Relaxed surfaces of GeGa2Ni2 (P-3m1)

Miller indices refer to the conventional cell with roughly a = 4.0 Å, c = 5.0 Å. A slab's termination, or an adsorbate's site, needn't be the most stable one. Unless it was free, the lattice is the bulk crystal's, which may come from another functional.

A (0001) slab (4 Ga, 2 Ge and 4 Ni atoms), relaxed in RPBE:
10
Lattice="4.1188 0 0 -2.0594 3.567 0 0 0 22.6459" pbc="T T F"
Ga 0 2.378 6.868
Ni 2.059 1.189 8.118
Ge 0 0 8.62
Ni 0 2.378 9.566
Ga 2.059 1.189 10.616
Ga 0 2.378 12.03
Ni 2.059 1.189 13.08
Ge 0 0 14.026
Ni 0 2.378 14.528
Ga 2.059 1.189 15.778

A (0001) slab with CO added as an adsorbate (1 C, 12 Ga, 6 Ge, 12 Ni and 1 O atoms), relaxed in RPBE with the first 18 atoms held:
32
Lattice="0 7.1339 0 -6.1782 3.567 0 0 0 22.6459" pbc="T T F"
Ga -4.119 2.378 5.618
Ga 0 2.378 5.618
Ga -2.059 5.945 5.618
Ni -2.059 1.189 6.868
Ni -4.119 4.756 6.868
Ni 0 4.756 6.868
Ge 0 0 7.37
Ge -2.059 3.567 7.37
Ge -4.119 7.134 7.37
Ni -4.119 2.378 8.316
Ni 0 2.378 8.316
Ni -2.059 5.945 8.316
Ga -2.059 1.189 9.366
Ga -4.119 4.756 9.366
Ga 0 4.756 9.366
Ga -4.119 2.378 10.78
Ga 0 2.378 10.78
Ga -2.059 5.945 10.78
Ni -2.09 1.208 11.898
Ni -4.119 4.719 11.897
Ni -6.147 8.342 11.898
Ge -6.146 3.548 12.687
Ge -2.091 3.548 12.687
Ge -4.119 7.174 12.689
Ni -6.176 5.945 13.197
Ni -2.061 5.945 13.197
Ni -4.119 2.381 13.457
Ga -1.57 0.908 14.831
Ga -0.488 4.475 14.83
Ga -4.118 5.314 14.823
C -4.118 2.378 15.239
O -4.118 9.508 16.406

A (0001) slab (12 Ga, 6 Ge and 12 Ni atoms), relaxed in RPBE with the first 18 atoms held:
30
Lattice="0 7.1339 0 -6.1782 3.567 0 0 0 22.6459" pbc="T T F"
Ga -4.119 2.378 5.618
Ga 0 2.378 5.618
Ga -2.059 5.945 5.618
Ni -2.059 1.189 6.868
Ni -4.119 4.756 6.868
Ni 0 4.756 6.868
Ge 0 0 7.37
Ge -2.059 3.567 7.37
Ge -4.119 7.134 7.37
Ni -4.119 2.378 8.316
Ni 0 2.378 8.316
Ni -2.059 5.945 8.316
Ga -2.059 1.189 9.366
Ga -4.119 4.756 9.366
Ga 0 4.756 9.366
Ga -4.119 2.378 10.78
Ga 0 2.378 10.78
Ga -2.059 5.945 10.78
Ni -2.059 1.191 11.84
Ni -4.119 4.752 11.836
Ni 0 4.758 11.839
Ge -2.057 3.565 12.846
Ge -4.119 7.137 12.823
Ge -0.002 7.132 12.846
Ni -4.119 2.378 13.213
Ni -6.174 5.944 13.213
Ni -2.063 5.944 13.213
Ga -4.118 4.762 14.665
Ga -6.168 8.319 14.681
Ga -2.068 8.319 14.682
